Relaxed structures: amorphous SiO2/HfO2 with an oxide layer of 75% Sc and 25% W

Each slab has the added oxide between SiO2 below and HfO2 above. Learned potentials melted, quenched and relaxed it. DFT then relaxed only its middle, for up to 12 steps.

A slab (Hf24O111Sc6Si24W2), relaxed in r2SCAN:
167
Lattice="10.5 0 0 0 10.5 0 0 0 29" pbc="T T F"
O 6.931 1.698 5.067
O 6.355 4.455 5.297
O 7.755 9.486 5.291
O 8.863 3.273 5.416
O 6.727 7.056 5.566
Si 7.271 3.165 5.711
O 9.401 7.14 5.654
Si 6.895 0.259 5.869
O 0.881 2.665 5.904
O 5.298 10.439 5.871
O 4.234 6.1 5.981
Si 8.002 7.991 5.953
Si 5.842 5.8 6.112
O 1.516 6.285 6.12
O 3.029 1.208 6.489
O 3.01 3.944 6.511
Si 10.006 3.238 6.553
Si 2.876 5.554 6.705
Si 10.464 6.344 6.66
Si 2.219 2.569 6.823
O 10.113 4.796 6.999
Si 4.367 0.51 7.074
O 7.133 3.147 7.324
O 7.339 0.576 7.428
O 8.03 8.326 7.538
O 6.109 5.636 7.699
O 9.803 2.257 7.872
O 5.075 1.674 7.977
O 4.183 9.731 8.037
O 10.271 7.116 8.084
Si 6.678 1.872 8.194
O 2.779 5.827 8.305
O 1.797 2.549 8.403
Si 8.895 7.682 8.743
O 1.632 8.357 8.77
O 0.599 0.232 8.947
Si 0.438 1.835 8.95
O 5.958 8.007 8.962
Si 6.385 6.449 9.091
Si 4.648 8.882 9.328
Si 2.372 7.002 9.39
O 7.986 6.569 9.46
O 7.106 2.002 9.726
Si 0.697 9.311 9.686
O 9.518 8.793 9.798
O 3.719 7.723 9.929
O 0.045 2.294 10.428
O 5.728 5.727 10.361
O 4.885 9.96 10.484
O 1.627 6.416 10.665
O 1.178 9.231 11.192
Si 6.971 2.233 11.326
O 6.864 3.785 11.679
O 9.812 4.439 11.724
Si 0.276 3.145 11.775
O 1.803 3.647 11.803
Si 5.763 4.947 11.768
O 5.684 1.433 11.892
O 4.318 4.242 11.932
Sc 8.683 8.866 11.929
Si 5.491 10.312 11.93
O 8.24 1.589 12.061
O 9.683 7.133 12.234
Sc 1.267 7.556 12.234
O 6.852 9.48 12.155
Si 3.093 3.599 12.746
O 9.786 10.159 12.764
Si 9.866 5.593 12.852
O 3.245 1.967 12.985
O 6.108 5.923 13.029
O 10.457 2.265 13.13
O 4.374 10.06 13.112
Si 9.288 1.118 13.221
O 0.854 5.716 13.496
O 8.719 5.407 13.95
O 1.909 7.936 14.099
W 3.16 0.575 14.192
O 3.071 4.24 14.228
O 1.467 0.129 14.3
Si 5.735 5.937 14.621
O 8.573 0.932 14.705
O 4.383 6.846 14.716
O 8.536 8.742 14.665
Sc 2.344 6.077 14.969
O 5.683 4.492 15.294
Sc 8.836 6.784 15.269
O 3.457 9.694 15.475
O 3.475 1.663 15.604
O 6.644 6.91 15.67
Hf 1.458 8.86 15.781
O 6.428 9.881 15.77
W 8.21 9.997 15.914
Sc 4.13 3.56 16.027
O 0.258 7.087 16.126
Hf 4.849 8.428 16.112
O 10.222 9.908 16.242
O 2.932 7.612 16.58
O 3.007 5.03 16.697
O 8.606 5.571 16.811
O 8.157 8.568 17.391
O 8.465 0.915 17.465
Sc 0.093 0.648 17.737
O 4.584 2.468 17.823
Hf 6.97 6.324 17.81
O 1.75 9.868 17.808
O 4.742 9.913 17.78
O 1.625 1.998 17.948
O 5.117 7.425 17.86
Hf 10.226 6.202 17.977
Hf 3.339 0.849 18.248
Hf 3.343 6.279 18.244
O 0.439 4.514 18.436
O 5.778 4.888 18.406
O 1.524 7.076 18.492
O 8.536 6.514 19.046
O 9.825 10.136 19.303
O 3.15 4.606 19.42
Hf 8.251 1.184 19.467
Hf 1.444 3.255 19.499
Hf 4.943 3.453 19.519
Hf 8.469 8.533 19.51
Hf 1.626 8.765 19.601
Hf 5.121 9.057 19.574
O 7.011 10.082 19.63
O 10.144 2.208 19.908
O 3.406 7.63 19.947
O 6.58 7.602 19.913
O 3.288 10.079 19.852
O 3.267 2.146 19.976
O 6.691 2.375 19.953
O 10.331 7.776 20.046
O 8.483 0.649 21.624
O 1.484 0.655 21.627
O 4.987 0.656 21.626
O 1.479 5.904 21.625
O 4.985 5.906 21.622
O 8.488 5.899 21.622
O 1.485 3.18 21.815
O 4.984 3.182 21.813
O 8.484 3.175 21.819
O 1.485 8.43 21.816
O 4.984 8.432 21.814
O 8.486 8.427 21.815
Hf 3.234 2.065 22.108
Hf 6.733 2.062 22.109
Hf 10.235 2.062 22.107
Hf 3.233 7.316 22.105
Hf 6.734 7.314 22.103
Hf 10.234 7.31 22.109
Hf 1.484 4.648 23.206
Hf 4.985 4.649 23.204
Hf 8.485 4.647 23.207
Hf 1.485 9.897 23.208
Hf 4.986 9.898 23.207
Hf 8.485 9.896 23.207
O 3.235 0.69 23.578
O 6.735 0.689 23.583
O 10.232 0.687 23.579
O 3.235 3.499 23.633
O 6.731 3.499 23.633
O 10.236 3.497 23.633
O 3.233 5.94 23.575
O 6.734 5.941 23.575
O 10.232 5.938 23.583
O 3.236 8.748 23.635
O 6.733 8.748 23.63
O 10.235 8.746 23.635

A slab (Hf24O111Sc6Si24W2), relaxed in r2SCAN:
167
Lattice="10.5 0 0 0 10.5 0 0 0 29" pbc="T T F"
O 0.493 5.216 5.015
O 2.573 7.153 5.203
O 10.473 7.84 5.458
O 10.097 2.412 5.618
Si 1.056 6.641 5.64
O 5.292 7.533 5.722
O 3.752 9.564 5.755
O 7.954 8.522 5.868
Si 0.107 3.94 6.007
O 7.368 5.939 6.083
Si 3.743 7.962 6.055
O 5.491 1.182 6.221
Si 6.806 7.455 6.338
O 10.063 10.273 6.345
Si 9.496 8.738 6.41
O 2.925 1.389 6.494
Si 4.159 0.345 6.647
Si 9.605 1.288 6.727
O 1.523 3.655 6.711
O 8.011 1.134 6.755
O 6.892 3.44 6.875
O 9.396 4.462 6.945
Si 7.82 4.749 7.108
Si 6.64 1.864 7.152
O 1.114 6.364 7.232
Si 2.595 2.684 7.384
O 3.295 7.754 7.619
O 3.906 3.559 7.704
O 6.683 7.696 7.95
O 9.544 8.254 7.971
O 10.08 1.79 8.221
O 5.128 5.672 8.172
O 4.412 10.347 8.183
Si 2.109 6.927 8.364
O 7.615 5.301 8.626
O 6.284 1.548 8.718
O 2.072 2.208 8.821
Si 4.027 4.717 8.825
Si 6.416 6.373 8.834
O 2.716 5.619 9.123
Si 0.046 8.837 9.188
O 0.764 10.312 9.178
Si 0.71 1.441 9.312
Si 5.183 0.549 9.441
O 1.287 7.821 9.393
O 4.621 4.04 10.145
O 4.141 1.443 10.312
O 6.132 6.552 10.392
O 9.704 8.795 10.541
O 5.718 9.931 10.504
O 0.359 2.013 10.798
Si 3.951 2.871 11.018
O 2.455 3.389 11.324
Si 0.93 3.16 11.853
Si 6.18 6.414 12.005
Si 5.341 9.421 12.028
O 0.033 4.462 12.101
Si 9.746 9.17 12.093
O 8.567 10.282 12.225
O 3.756 9.522 12.292
O 4.774 2.808 12.409
O 5.885 7.949 12.425
O 7.56 5.794 12.514
O 4.972 5.482 12.66
O 9.478 7.781 12.909
O 0.545 9.717 12.946
O 6.092 10.36 13.132
Sc 9.358 5.718 13.182
O 1.21 2.489 13.34
Si 4.865 4.059 13.42
Si 7.632 0.158 13.482
Sc 2.505 9.833 13.672
O 7.636 1.756 13.787
O 3.435 3.914 14.304
O 6.119 3.833 14.395
Si 2.309 2.655 14.5
O 3.053 1.203 14.606
O 1.775 8.053 14.627
O 8.915 4.266 14.663
Sc 10.204 8.51 14.707
O 8.292 9.815 14.739
W 7.719 3.086 15.136
O 9.85 6.647 15.307
O 3.76 9.311 15.394
O 4.3 6.464 15.779
O 1.705 3.096 15.934
O 8.784 1.824 16.033
W 2.987 7.629 15.998
Hf 4.145 0.662 16.388
O 10.283 9.578 16.412
Sc 3.509 4.487 16.531
O 1.873 6.167 16.484
O 6.287 0.03 16.603
O 4.536 2.632 16.578
Hf 8.438 0.001 16.66
O 7.062 3.514 16.752
Hf 10.345 6.127 17.141
O 2.272 0.66 17.392
O 2.736 8.394 17.639
Hf 1.07 2.63 17.891
O 10.227 4.234 17.989
O 4.851 4.762 18.128
O 8.536 6.305 18.069
O 10.176 0.948 18.154
O 2.464 4.053 18.179
Hf 5.856 2.806 18.317
O 0.162 7.807 18.257
Hf 0.939 9.704 18.254
O 4.705 0.852 18.355
O 5.343 7.95 18.408
O 8.128 9.386 18.518
Sc 6.123 9.818 18.587
Sc 6.388 6.13 18.775
O 7.274 1.328 18.89
O 7.097 4.119 19.268
O 2.511 6.402 19.638
O 1.86 2.107 19.657
Hf 8.936 4.668 19.725
Hf 9.078 7.779 19.691
Hf 3.706 7.967 19.703
Hf 8.993 0.977 19.789
Hf 3.53 4.736 19.775
O 2.362 9.644 19.776
Hf 3.384 0.912 19.876
O 4.672 2.781 20.116
O 9.74 2.774 20.201
O 10.124 9.718 20.164
O 4.929 6.211 20.293
O 10.21 6.186 20.288
O 7.617 6.511 20.264
O 4.944 9.755 20.304
O 3.706 1.001 21.898
O 8.957 0.998 21.894
O 3.707 4.505 21.901
O 8.958 4.499 21.89
O 3.706 8.001 21.901
O 8.955 7.998 21.891
O 0.986 0.997 22.098
O 6.236 0.997 22.084
O 0.988 4.496 22.095
O 6.237 4.497 22.086
O 0.987 7.999 22.096
O 6.233 7.995 22.092
Hf 5.121 2.747 22.376
Hf 10.374 2.747 22.38
Hf 5.119 6.245 22.384
Hf 10.374 6.247 22.376
Hf 5.121 9.747 22.378
Hf 10.373 9.746 22.379
Hf 2.461 0.997 23.486
Hf 7.707 0.995 23.476
Hf 2.459 4.497 23.487
Hf 7.71 4.495 23.475
Hf 2.459 7.997 23.488
Hf 7.71 7.994 23.477
O 9.005 6.245 23.847
O 1.314 2.748 23.912
O 6.563 2.745 23.899
O 9.005 2.75 23.85
O 3.757 2.75 23.852
O 1.313 6.248 23.907
O 3.756 6.248 23.862
O 6.564 6.243 23.905
O 1.315 9.748 23.911
O 3.758 9.75 23.857
O 6.565 9.748 23.9
O 9.006 9.743 23.851

A slab (Hf24O111Sc6Si24W2), relaxed in r2SCAN:
167
Lattice="10.5 0 0 0 10.5 0 0 0 29" pbc="T T F"
O 1.396 0.926 5.115
O 4.021 1.155 5.157
O 2.792 8.955 5.162
O 6.609 2.054 5.311
O 0.823 3.657 5.421
Si 2.76 0.124 5.575
O 9.337 1.757 5.563
O 4.261 6.503 5.612
O 4.731 3.863 5.685
Si 0.438 2.083 5.805
Si 5.057 2.26 5.843
O 1.676 6.366 6.01
Si 2.963 7.455 5.993
O 9.622 5.495 6.222
Si 7.914 2.068 6.316
Si 0.707 5.04 6.359
Si 5.08 5.308 6.41
O 6.716 5.609 6.423
O 8.079 3.522 7.02
Si 8.201 5.135 6.992
O 2.84 0.066 7.195
O 0.707 1.94 7.387
O 7.493 1.018 7.506
O 5.08 1.998 7.456
O 3.342 8.028 7.47
O 5.368 9.921 7.769
O 1.086 4.467 7.871
O 4.499 5.243 7.94
Si 3.788 9.513 7.963
Si 6.01 0.874 8.185
O 8.447 5.785 8.449
Si 0.792 3.009 8.59
O 8.601 8.321 9.391
O 2.129 2.828 9.538
Si 4.398 5.732 9.472
O 10.016 2.723 9.597
Si 9.016 6.762 9.578
O 3.486 9.651 9.56
O 4.267 7.291 9.724
O 6.077 0.998 9.758
O 0.13 6.732 9.905
O 5.871 5.389 10.011
O 8.909 0.29 10.315
O 3.099 5.122 10.274
Si 3.666 8.46 10.642
Si 2.98 3.558 10.717
Si 8.694 9.245 10.742
Si 9.785 1.574 10.756
O 8.287 6.235 10.915
O 0.75 1.019 11.118
O 7.544 3.772 11.118
Si 6.994 5.286 11.101
O 4.452 3.208 11.161
Si 0.664 7.536 11.226
O 2.172 8.07 11.182
Sc 5.276 1.425 11.45
O 10.064 8.71 11.515
O 3.365 0.866 11.721
O 7.4 8.973 11.655
O 4.716 8.623 11.856
Si 1.949 1.392 12.117
O 9.128 2.125 12.162
O 2.037 3.167 12.156
O 0.62 6.511 12.544
Si 7.903 3.11 12.556
O 6.499 5.708 12.6
Si 6.076 9.171 12.614
O 5.878 0.206 12.902
O 6.493 2.605 13.132
O 1.517 0.832 13.559
O 8.424 4.251 13.623
Si 7.567 5.638 13.815
O 8.733 6.779 13.864
Si 10.348 6.903 13.938
Sc 1.843 4.397 14.018
O 6.328 8.374 14.016
O 0.18 8.378 14.434
Sc 5.032 2.766 14.488
O 3.68 4.427 14.644
Hf 1.026 10.077 14.917
O 0.441 5.776 14.983
O 4.059 1.101 15.072
O 6.74 5.843 15.184
O 1.097 3.168 15.31
O 9.819 0.692 15.38
O 2.652 9.218 15.735
Hf 6.749 7.868 15.848
O 5.581 3.299 16.216
W 0.034 2.055 16.302
Sc 4.807 5.096 16.341
O 9.125 3.202 16.382
W 3.702 0.098 16.483
O 1.652 0.858 16.46
O 5.202 9.552 16.551
Sc 9.782 5.686 16.734
O 8.518 7.362 16.712
O 5.458 6.972 16.974
O 3.967 1.357 17.829
O 10.316 1.73 18.108
O 4.006 4.473 18.058
O 0.191 6.913 18.097
O 7.099 1.637 18.245
O 10.152 4.448 18.21
O 7.069 4.307 18.33
O 7.038 9.065 18.282
O 3.282 9.558 18.343
Sc 5.396 2.891 18.422
O 3.312 7.037 18.409
O 0.047 9.493 18.382
Hf 4.994 8.279 18.535
Hf 8.639 2.958 18.645
Hf 8.902 8.279 18.591
Hf 1.7 8.178 18.823
O 8.639 6.672 19.712
Hf 6.997 0.313 19.799
Hf 3.494 5.447 19.776
O 5.434 6.755 19.773
Hf 0.104 0.459 19.88
Hf 3.492 0.517 19.884
O 1.794 1.479 19.928
Hf 0.114 5.489 19.879
Hf 6.955 5.471 19.937
O 5.269 1.513 20.026
O 8.789 1.477 20.092
O 1.786 4.328 20.241
O 1.641 6.815 20.244
O 5.219 9.478 20.222
O 5.232 4.229 20.32
O 8.767 4.177 20.347
O 8.719 9.449 20.289
O 1.736 9.482 20.371
O 3.508 0.116 21.973
O 6.998 0.117 21.973
O 10.498 0.116 21.971
O 0.003 5.367 21.97
O 3.506 5.365 21.972
O 7 5.367 21.972
O 0.003 2.836 22.16
O 3.505 2.835 22.162
O 7.007 2.836 22.163
O 3.502 8.086 22.171
O 6.997 8.085 22.172
O 10.498 8.087 22.174
Hf 1.754 3.95 22.448
Hf 5.255 3.953 22.448
Hf 8.754 3.951 22.45
Hf 1.75 9.198 22.455
Hf 5.25 9.203 22.46
Hf 8.747 9.199 22.457
Hf 0.001 1.363 23.554
Hf 3.502 1.364 23.555
Hf 7.002 1.365 23.557
Hf -0.001 6.61 23.56
Hf 3.501 6.611 23.56
Hf 6.997 6.611 23.561
O 1.751 0.064 23.927
O 5.251 0.068 23.936
O 8.748 0.065 23.93
O 1.75 5.311 23.926
O 5.252 5.313 23.93
O 8.751 5.313 23.928
O 1.751 2.506 23.973
O 5.253 2.511 23.975
O 8.755 2.509 23.979
O 1.75 7.754 23.983
O 5.248 7.758 23.989
O 8.746 7.755 23.984

A slab (Hf24O111Sc6Si24W2), relaxed in r2SCAN:
167
Lattice="10.5 0 0 0 10.5 0 0 0 29" pbc="T T F"
O 1.267 0.123 5.131
O 0.49 7.967 5.236
O 6.557 0.323 5.326
O 2.345 2.781 5.303
O 3.813 0.568 5.444
O 9.202 10.196 5.372
O 9.549 5.747 5.624
O 5.148 8.707 5.732
Si 0.176 9.542 5.704
Si 2.338 1.19 5.761
O 1.743 5.409 5.789
O 7.135 4.186 5.95
O 4.388 4.452 6.017
Si 0.481 6.482 6.022
O 7.004 6.656 6.045
Si 5.132 10.328 5.989
Si 2.765 4.144 6.159
Si 8.097 5.47 6.325
Si 7.849 10.387 6.257
Si 6.256 7.944 6.664
Si 5.749 4.013 6.84
O 7.51 8.94 6.928
O 1.971 1.234 7.345
O 0.181 9.492 7.318
O 5.652 2.505 7.394
O 7.8 0.941 7.518
O 5.297 0.058 7.614
O 0.517 6.892 7.596
O 2.685 3.723 7.729
O 8.501 5.274 7.901
O 5.387 7.601 7.994
Si 6.307 1.23 8.166
O 5.978 4.854 8.231
Si 0.326 8.301 8.386
Si 2.272 2.344 8.474
Si 7.319 5.28 9.013
O 0.812 2.668 9.18
O 9.459 8.234 9.206
O 1.538 8.621 9.463
O 3.273 1.87 9.629
Si 5.639 7.523 9.595
O 7.067 6.712 9.713
O 6.44 1.006 9.773
O 7.67 4.138 10.085
O 5.625 9.008 10.214
O 4.594 6.621 10.422
Si 0.383 3.101 10.671
O 0.106 4.727 10.768
Si 9.224 8.533 10.769
Si 6.538 10.206 10.831
O 8.012 9.537 10.908
Si 1.565 9.126 11.035
Si 2.853 1.561 11.181
O 9.43 2.487 11.15
O 2.41 0.001 11.262
Si 8.134 3.423 11.42
O 9.098 7.03 11.415
O 10.495 9.32 11.409
O 1.577 2.505 11.608
O 5.16 4.426 11.816
Si 9.842 5.682 11.852
Si 4.426 5.888 11.865
O 4.15 1.989 12.035
O 2.828 5.532 11.954
O 2.125 8.012 12.059
O 6.943 2.676 12.199
O 6.207 0.156 12.313
Si 5.315 3.006 12.523
O 8.67 4.642 12.471
Si 1.966 6.583 12.827
O 0.404 6.127 12.952
O 4.942 6.68 13.144
Sc 6.514 0.872 14.121
O 5.399 2.797 14.131
O 2.444 6.527 14.339
Sc 8.541 4.016 14.608
O 4.942 10.055 14.778
O 10.345 4.027 14.986
O 7.891 2.202 15.083
Sc 4.409 6.729 15.101
O 0.79 8.821 15.283
O 7.502 10.095 15.437
O 4.656 4.948 15.843
O 9.961 0.866 15.93
O 7.467 4.62 16.132
Sc 1.439 6.511 16.106
O 5.89 7.874 16.129
Hf 5.737 3.392 16.157
O 2.007 0.995 16.284
Sc 0.779 2.964 16.306
W 5.826 9.64 16.25
O 5.98 1.255 16.362
O 3.073 7.702 16.386
W 0.686 10.124 16.43
O 1.954 4.612 16.542
Hf 8.08 1.282 16.897
O 9.582 2.91 17.589
O 4.283 2.902 17.718
O 9.995 9.394 17.658
O 4.533 9.842 17.704
O 9.641 6.299 17.836
O 7.018 2.899 17.916
O 7.201 9.897 17.894
O 1.882 9.814 18.047
O 1.751 2.736 18.234
Hf 8.326 4.678 18.173
O 4.246 6.275 18.244
O 7.121 6.373 18.21
O 1.751 6.531 18.152
Hf 3.085 1.147 18.278
Hf 3.069 4.613 18.317
Hf 3.227 8.04 18.383
Sc 8.418 7.978 18.395
O 9.886 0.944 19.49
O 4.601 1.079 19.6
Hf 0.286 2.686 19.615
Hf 5.815 2.78 19.606
Hf 0.4 6.275 19.598
Hf 5.731 6.301 19.616
Hf 5.956 9.916 19.599
O 9.816 4.498 19.671
O 4.735 8.207 19.731
Hf 0.471 9.755 19.66
O 4.647 4.439 19.781
O 9.855 8.043 19.836
O 1.933 0.995 20.019
O 7.181 4.517 19.978
O 1.888 4.673 19.997
O 7.208 8.208 20.04
O 7.073 1.109 20.101
O 1.941 8.158 20.06
O 0.764 2.837 21.698
O 6.01 2.842 21.703
O 0.756 6.341 21.701
O 6.008 6.337 21.688
O 0.757 9.831 21.703
O 6.01 9.832 21.696
O 3.288 2.835 21.896
O 8.537 2.839 21.891
O 3.282 6.336 21.89
O 8.535 6.339 21.9
O 3.285 9.835 21.891
O 8.536 9.84 21.904
Hf 2.173 1.085 22.182
Hf 7.424 1.089 22.187
Hf 2.172 4.586 22.18
Hf 7.421 4.589 22.181
Hf 2.167 8.086 22.185
Hf 7.423 8.088 22.181
Hf 4.756 2.836 23.286
Hf 10.008 2.838 23.28
Hf 4.758 6.335 23.273
Hf 10.006 6.338 23.288
Hf 4.756 9.833 23.279
Hf 10.008 9.837 23.29
O 6.049 8.082 23.649
O 0.801 1.088 23.653
O 3.61 1.084 23.709
O 6.05 1.085 23.654
O 8.861 1.095 23.715
O 0.801 4.589 23.653
O 3.61 4.587 23.707
O 6.05 4.593 23.653
O 8.859 4.586 23.71
O 0.8 8.088 23.663
O 3.609 8.086 23.706
O 8.858 8.089 23.715

A slab (Hf24O111Sc6Si24W2), relaxed in r2SCAN:
167
Lattice="10.5 0 0 0 10.5 0 0 0 30" pbc="T T F"
O 7.506 3.908 5.448
O 5.923 6.235 5.638
O 10.264 2.8 5.726
Si 8.931 3.667 6.234
Si 6.281 4.722 6.209
O 4.933 3.802 6.282
O 3.517 6.931 6.267
O 5.306 8.948 6.28
O 1.143 0.468 6.356
O 2.437 2.69 6.362
O 9.44 5.187 6.544
Si 5.055 7.336 6.504
O 4.754 1.205 6.574
Si 0.943 2.064 6.641
O 1.452 8.335 6.762
Si 3.985 2.627 6.911
O 1.377 5.684 7.087
Si 4.836 10.209 7.238
Si 2.263 7.018 7.27
Si 1.723 9.815 7.341
O 8.547 2.899 7.617
O 6.855 5.044 7.699
O 3.308 9.922 7.666
Si 10.419 5.594 7.766
O 5.298 7.05 8.091
O 0.447 2.175 8.211
O 3.798 2.827 8.515
O 10.167 6.987 8.542
O 5.816 10.239 8.544
Si 6.586 6.3 8.683
O 7.691 7.498 8.748
Si 9.658 3 8.796
O 1.031 9.946 8.762
O 10.247 4.505 8.948
O 2.628 7.058 8.851
Si 0.121 8.551 9.263
O 9.241 9.306 9.634
Si 5.751 0.259 10.042
Si 4.256 2.142 9.986
Si 7.899 8.514 10.042
O 5.942 1.919 10.097
O 6.505 5.749 10.215
O 4.125 0.478 10.317
O 9.16 2.592 10.275
Si 2.122 6.93 10.392
O 0.937 8.036 10.559
O 6.802 9.627 10.656
O 1.636 5.475 10.825
O 3.421 2.945 11.064
O 8.295 7.444 11.203
O 3.32 7.344 11.43
Si 7.505 6.048 11.48
O 8.462 4.76 11.715
Si 9.101 3.264 11.764
Sc 1.93 3.877 11.85
O 0.055 3.188 12.478
O 8.165 2.323 12.728
O 6.643 6.431 12.768
O 3.468 5.2 13.007
Si 3.364 6.853 12.955
O 2.036 7.234 13.797
O 4.541 7.561 13.754
O 2.28 3.155 13.869
O 4.952 3.312 14.133
Si 6.099 7.22 14.064
O 9.144 0.28 14.175
Si 8.273 1.702 14.198
Si 3.546 4.101 14.242
O 0.242 5.268 14.153
O 10.149 7.961 14.22
Si 0.718 6.721 14.546
O 6.694 8.622 14.613
O 6.733 1.364 14.652
Sc 0.471 3.384 14.788
O 6.157 6.006 15.142
W 10.04 9.514 15.176
Si 5.579 2.401 15.298
O 9.018 2.59 15.332
O 3.294 4.737 15.676
O 1.131 10.008 15.714
O 4.557 1.304 15.863
Sc 6.074 9.966 15.953
O 0.927 6.803 16.193
O 8.675 6.644 16.276
O 6.253 3.27 16.478
O 0.471 4.378 16.631
O 9.14 9.175 16.595
O 1.384 2.052 16.674
O 4.262 9.498 16.708
Sc 2.922 0.693 16.886
Sc 2.821 6.025 17.039
Hf 6.661 6.088 16.971
O 7.467 0.539 17.172
W 9.872 5.762 17.268
O 4.624 6.696 17.269
Hf 7.87 2.441 17.536
O 8.314 4.649 17.488
O 6.617 8.098 17.452
Hf 1.159 3.132 18.32
Hf 4.598 8.437 18.364
O 3.254 2.142 18.497
O 10.162 7.184 18.496
O 2.577 7.447 18.629
Sc 7.925 9.215 18.576
O 9.585 2.171 18.657
O 2.817 4.722 18.699
O 2.649 10.076 18.743
O 6.056 5.119 18.772
O 10.33 4.781 18.913
O 9.915 9.888 18.981
O 6.507 2.381 19.087
O 6.026 9.856 19.055
Hf 4.697 3.563 19.217
Hf 1.085 8.777 19.252
O 7.918 7.485 19.895
O 1.175 2.128 20.116
O 4.705 7.329 20.159
Hf 9.956 0.919 20.265
Hf 2.892 0.961 20.334
Hf 6.115 0.816 20.402
Hf 9.894 6.08 20.407
Hf 2.793 6.163 20.359
Hf 6.454 6.247 20.414
O 8.059 0.169 20.708
O 4.532 2.216 20.676
O 1.05 7.476 20.708
O 4.477 4.854 20.827
O 1.146 5.005 20.934
O 8.143 5.058 20.902
O 1.124 10.192 20.851
O 4.44 10.212 20.935
O 2.825 0.905 22.523
O 6.326 0.909 22.523
O 9.826 0.904 22.524
O 2.824 6.153 22.507
O 6.322 6.157 22.506
O 9.828 6.153 22.51
O 2.825 3.623 22.708
O 6.327 3.628 22.71
O 9.829 3.623 22.706
O 2.824 8.878 22.714
O 6.327 8.882 22.718
O 9.825 8.878 22.714
Hf 1.077 4.74 22.989
Hf 4.575 4.739 22.988
Hf 8.079 4.739 22.986
Hf 1.075 9.992 23.006
Hf 4.575 9.992 23.005
Hf 8.077 9.993 23.007
Hf 2.826 2.155 24.105
Hf 6.327 2.157 24.105
Hf 9.828 2.157 24.105
Hf 2.824 7.399 24.096
Hf 6.325 7.4 24.096
Hf 9.825 7.401 24.097
O 1.079 0.858 24.482
O 4.577 0.858 24.481
O 8.077 0.86 24.482
O 1.076 3.302 24.523
O 4.575 3.3 24.521
O 8.079 3.302 24.52
O 1.079 6.104 24.466
O 4.574 6.102 24.464
O 8.074 6.105 24.46
O 1.073 8.545 24.527
O 4.574 8.544 24.525
O 8.076 8.546 24.529
